Relaxed crystal structures

LiMn6Ge6 (P6/mmm), relaxed in r2SCAN:
{"group": "P6/mmm", "cell": {"a": 5.142, "c": 8.085}, "sites": [["Li", "1a", 0, 0, 0], ["Mn", "6i", 0.5, 0, 0.2502], ["Ge", "2c", "1/3", "2/3", 0], ["Ge", "2d", "1/3", "2/3", 0.5], ["Ge", "2e", 0, 0, 0.3292]]}

MgMn6Si6 (P6/mmm), relaxed in r2SCAN:
{"group": "P6/mmm", "cell": {"a": 5.014, "c": 7.799}, "sites": [["Mg", "1a", 0, 0, 0], ["Mn", "6i", 0.5, 0, 0.2515], ["Si", "2c", "1/3", "2/3", 0], ["Si", "2d", "1/3", "2/3", 0.5], ["Si", "2e", 0, 0, 0.3427]]}

TiMn6Ge6 (P6/mmm), relaxed in r2SCAN:
{"group": "P6/mmm", "cell": {"a": 5.073, "c": 8.111}, "sites": [["Ti", "1a", 0, 0, 0], ["Mn", "6i", 0.5, 0, 0.2497], ["Ge", "2c", "1/3", "2/3", 0], ["Ge", "2d", "1/3", "2/3", 0.5], ["Ge", "2e", 0, 0, 0.329]]}

NbMn6Ge6 (P6/mmm), relaxed in r2SCAN:
{"group": "P6/mmm", "cell": {"a": 5.057, "c": 8.164}, "sites": [["Nb", "1a", 0, 0, 0], ["Mn", "6i", 0.5, 0, 0.25], ["Ge", "2c", "1/3", "2/3", 0], ["Ge", "2d", "1/3", "2/3", 0.5], ["Ge", "2e", 0, 0, 0.3261]]}
